Relaxed surfaces of OsRuCs2C6N6 (Fm-3m)

Miller indices refer to the conventional cell with roughly a = 10.4 Å. A slab's termination, or an adsorbate's site, needn't be the most stable one. Unless it was free, the lattice is the bulk crystal's, which may come from another functional.

A (100) slab (12 C, 4 Cs, 12 N, 2 Os and 2 Ru atoms), relaxed in r2SCAN+rVV10 with the first 16 atoms held:
32
Lattice="7.3352 0 0 0 7.3352 0 0 0 24.7509" pbc="T T F"
C 0 0 10.205
N 3.668 3.668 10.193
Cs 3.668 0 10.783
Cs 0 3.668 10.783
N 0 0 11.374
C 3.668 3.668 11.362
Ru 0 0 13.377
N 1.416 1.416 13.377
N 5.919 1.416 13.377
C 2.243 2.243 13.377
C 5.092 2.243 13.377
Os 3.668 3.668 13.377
C 2.243 5.092 13.377
C 5.092 5.092 13.377
N 1.416 5.919 13.377
N 5.919 5.919 13.377
Os 0 0 8.319
C 1.425 1.425 8.252
C 5.91 1.425 8.252
N 2.253 2.253 8.253
N 5.083 2.253 8.253
Ru 3.668 3.668 8.29
N 2.253 5.083 8.253
N 5.083 5.083 8.253
C 1.425 5.91 8.252
C 5.91 5.91 8.252
N 0 0 15.394
C 3.668 3.668 15.415
Cs 3.668 0 15.737
Cs 0 3.668 15.737
C 0 0 16.567
N 3.668 3.668 16.585

A (110) slab (18 C, 6 Cs, 18 N, 3 Os and 3 Ru atoms), relaxed in r2SCAN+rVV10:
48
Lattice="7.3352 0 0 0 10.3736 0 0 0 28.2182" pbc="T T F"
N 2.179 0 8.132
N 5.156 0 8.132
C 1.375 0 8.975
C 5.96 0 8.975
Cs 3.668 2.082 10.114
Cs 3.668 8.292 10.114
Os 0 0 10.468
C 0 2.011 10.461
N 0 3.186 10.478
N 0 7.187 10.478
C 0 8.363 10.461
Ru 0 5.187 10.583
N 1.428 5.187 11.844
N 5.908 5.187 11.844
C 1.425 0 11.874
C 5.91 0 11.874
N 2.259 0 12.697
N 5.076 0 12.697
C 2.248 5.187 12.682
C 5.087 5.187 12.682
Ru 3.668 0 14.109
N 3.668 2 14.109
Cs 0 2.389 14.109
C 3.668 3.167 14.109
Os 3.668 5.187 14.109
C 3.668 7.207 14.109
Cs 0 7.985 14.109
N 3.668 8.374 14.109
N 2.259 0 15.521
N 5.076 0 15.521
C 2.248 5.187 15.536
C 5.087 5.187 15.536
C 1.425 0 16.344
C 5.91 0 16.344
N 1.428 5.187 16.374
N 5.908 5.187 16.374
Ru 0 5.187 17.635
N 0 3.186 17.74
N 0 7.187 17.74
Os 0 0 17.75
C 0 2.011 17.757
C 0 8.363 17.757
Cs 3.668 2.082 18.104
Cs 3.668 8.292 18.104
C 1.375 0 19.243
C 5.96 0 19.243
N 2.179 0 20.086
N 5.156 0 20.086

A (410) slab (54 C, 18 Cs, 54 N, 9 Os and 9 Ru atoms), relaxed in r2SCAN+rVV10 with the first 70 atoms held:
144
Lattice="10.3736 0 0 -5.1868 21.3857 0 0 0 30.3051" pbc="T T F"
Ru 0 5.032 12.537
N 2.003 5.032 12.537
C 3.172 5.032 12.537
Os 5.187 5.032 12.537
C 7.201 5.032 12.537
N 8.371 5.032 12.537
N 0 6.975 13.023
C 5.187 6.986 13.026
N 0 15.582 13.11
C 5.187 15.584 13.098
Cs -2.593 18.241 13.166
Cs 2.593 18.241 13.166
N 0 20.9 13.222
C 5.187 20.897 13.234
C 0 8.109 13.306
N 5.187 8.121 13.309
C -2.015 10.064 13.795
Os 0 10.064 13.795
C 2.015 10.064 13.795
N 3.184 10.064 13.795
Ru 5.187 10.064 13.795
N 7.189 10.064 13.795
C 0 12.018 14.284
N 5.187 12.007 14.281
Cs 2.593 1.887 14.424
Cs 7.78 1.887 14.424
C 0 20.616 14.356
N 5.187 20.613 14.368
N 0 4.546 14.48
C 5.187 4.543 14.492
C 5.187 13.141 14.564
N 0 13.153 14.567
C -3.172 15.096 15.053
N -2.003 15.096 15.053
Ru 0 15.096 15.053
N 2.003 15.096 15.053
C 3.172 15.096 15.053
Os 5.187 15.096 15.053
N 0 17.039 15.539
C 5.187 17.05 15.542
C 0 4.263 15.614
N 5.187 4.26 15.626
Cs 2.593 6.919 15.682
Cs 7.78 6.919 15.682
C 0 9.575 15.75
N 5.187 9.578 15.738
C 0 18.173 15.822
N 5.187 18.185 15.825
N -3.184 20.128 16.311
C -2.015 20.128 16.311
Os 0 20.128 16.311
C 2.015 20.128 16.311
N 3.184 20.128 16.311
Ru 5.187 20.128 16.311
N 0 0.685 16.797
C 5.187 0.697 16.8
N 0 9.292 16.884
C 5.187 9.295 16.872
Cs -2.593 11.951 16.94
Cs 2.593 11.951 16.94
N 0 14.61 16.996
C 5.187 14.607 17.008
C 0 1.819 17.08
N 5.187 1.831 17.083
Os 0 3.774 17.569
C 2.015 3.774 17.569
N 3.184 3.774 17.569
Ru 5.187 3.774 17.569
N 7.189 3.774 17.569
C 8.359 3.774 17.569
N 0 1.494 8.447
C 0 0.815 9.4
N 5.187 5.82 9.424
C 0 5.993 9.493
Cs 2.32 3.337 9.632
Cs 8.053 3.337 9.632
C 5.187 5.543 10.56
N 0 5.586 10.594
N 0 10.786 10.67
C 5.187 10.806 10.693
N 5.187 18.305 10.653
C 5.187 19.461 10.798
Cs 2.583 8.241 10.879
Cs 7.791 8.241 10.879
C 2.008 0.032 11.293
N 3.185 0.029 11.311
N 7.189 0.029 11.311
C 8.365 0.032 11.293
Os 0 0.057 11.303
Ru 5.187 0.078 11.4
N 5.187 1.96 11.716
C 0 1.963 11.843
C 0 10.544 11.815
N 5.187 10.546 11.838
N 5.187 15.593 11.929
C 5.187 3.093 12.033
C 0 15.942 11.993
N 0 3.107 12.088
Cs -2.66 13.243 12.098
Cs 2.66 13.243 12.098
C 0 5.73 18.051
N 5.187 5.692 18.073
C 0 14.317 18.132
N 5.187 14.301 18.137
Cs -2.65 16.916 18.157
Cs 2.65 16.916 18.157
C 5.187 6.839 18.305
N 0 6.874 18.287
N 5.187 19.623 18.272
C 0 19.671 18.26
Ru 0 8.826 18.726
Os 5.187 8.811 18.694
N -2.001 8.813 18.758
N 2.001 8.813 18.758
C 3.171 8.801 18.758
C 7.203 8.801 18.758
C 5.187 10.735 19.242
N 0 10.744 19.251
C 5.187 19.297 19.402
N 0 19.429 19.409
C 0 3.256 19.529
C 0 11.877 19.542
N 5.187 11.871 19.519
Cs 2.123 0.688 19.597
Cs 8.25 0.688 19.597
N -3.186 13.802 20.013
C -2.016 13.818 20.02
Os 0 13.848 19.959
C 2.016 13.818 20.02
N 3.186 13.802 20.013
Ru 5.187 13.804 19.976
N 5.187 15.713 20.504
C 0 15.775 20.487
N 0 2.838 20.618
N 0 16.917 20.756
C 5.187 16.853 20.766
Ru 0 18.764 21.194
Os 5.187 18.801 21.217
C -3.174 18.8 21.269
N -2 18.817 21.261
N 2 18.817 21.261
C 3.174 18.8 21.269
C 5.187 20.686 21.968
N 0 0.358 22.46

A (210) slab (30 C, 10 Cs, 30 N, 5 Os and 5 Ru atoms), relaxed in r2SCAN+rVV10 with the first 36 atoms held:
80
Lattice="10.3736 0 0 -5.1868 11.598 0 0 0 29.9303" pbc="T T F"
N 0 7.854 12.462
C 5.187 7.86 12.451
C 0 4.122 12.835
N 5.187 4.111 12.829
Cs -2.593 10.438 13.093
Cs 2.593 10.438 13.093
N 0 5.168 13.358
C 5.187 5.157 13.352
C 0 1.419 13.736
N 5.187 1.424 13.725
N -2.003 6.959 14.253
Ru 0 6.959 14.253
N 2.003 6.959 14.253
C 3.172 6.959 14.253
Os 5.187 6.959 14.253
C 7.201 6.959 14.253
N 0 0.896 14.782
C 5.187 0.901 14.771
N 0 8.75 15.149
C 5.187 8.761 15.154
Cs 2.593 3.479 15.413
Cs 7.78 3.479 15.413
C 0 9.796 15.672
N 5.187 9.807 15.677
N 0 6.063 16.044
C 5.187 6.058 16.055
Ru 0 0 16.573
N 2.003 0 16.573
C 3.172 0 16.573
Os 5.187 0 16.573
C 7.201 0 16.573
N 8.371 0 16.573
C 0 5.54 17.09
N 5.187 5.535 17.101
N 0 1.791 17.468
C 5.187 1.802 17.474
N 0 6.681 7.875
C 0 7.599 8.595
N 0 3.894 9.169
N -3.187 9.282 9.686
C -2.014 9.289 9.691
Os 0 9.268 9.75
C 2.014 9.289 9.691
N 3.187 9.282 9.686
Ru 5.187 9.327 9.755
C 0 3.249 10.142
Cs -2.137 5.784 10.604
Cs 2.137 5.784 10.604
C 0 11.066 10.62
N 5.187 11.052 10.558
C 0 0.516 11.052
N 5.187 0.52 11.129
N 5.187 8.335 11.379
C 0 8.402 11.42
Os 0 2.31 11.942
C 2.015 2.312 11.942
C 8.359 2.312 11.942
N 3.185 2.317 11.967
Ru 5.187 2.282 12.022
N 7.189 2.317 11.967
Cs -2.324 8.23 17.82
Cs 2.324 8.23 17.82
N 5.187 2.838 18.028
C 0 2.854 17.957
N 5.187 10.616 18.339
C 0 10.948 18.512
Ru 5.187 4.599 18.761
C -2.011 4.631 18.883
Os 0 4.62 18.872
C 2.011 4.631 18.883
N 3.186 4.63 18.86
N 7.188 4.63 18.86
C 5.187 9.945 19.302
C 0 6.482 19.712
N 0 10.859 19.677
Cs 2.327 1.029 19.861
Cs 8.047 1.029 19.861
N 0 7.62 19.973
C 0 3.497 20.587
N 0 2.645 21.388
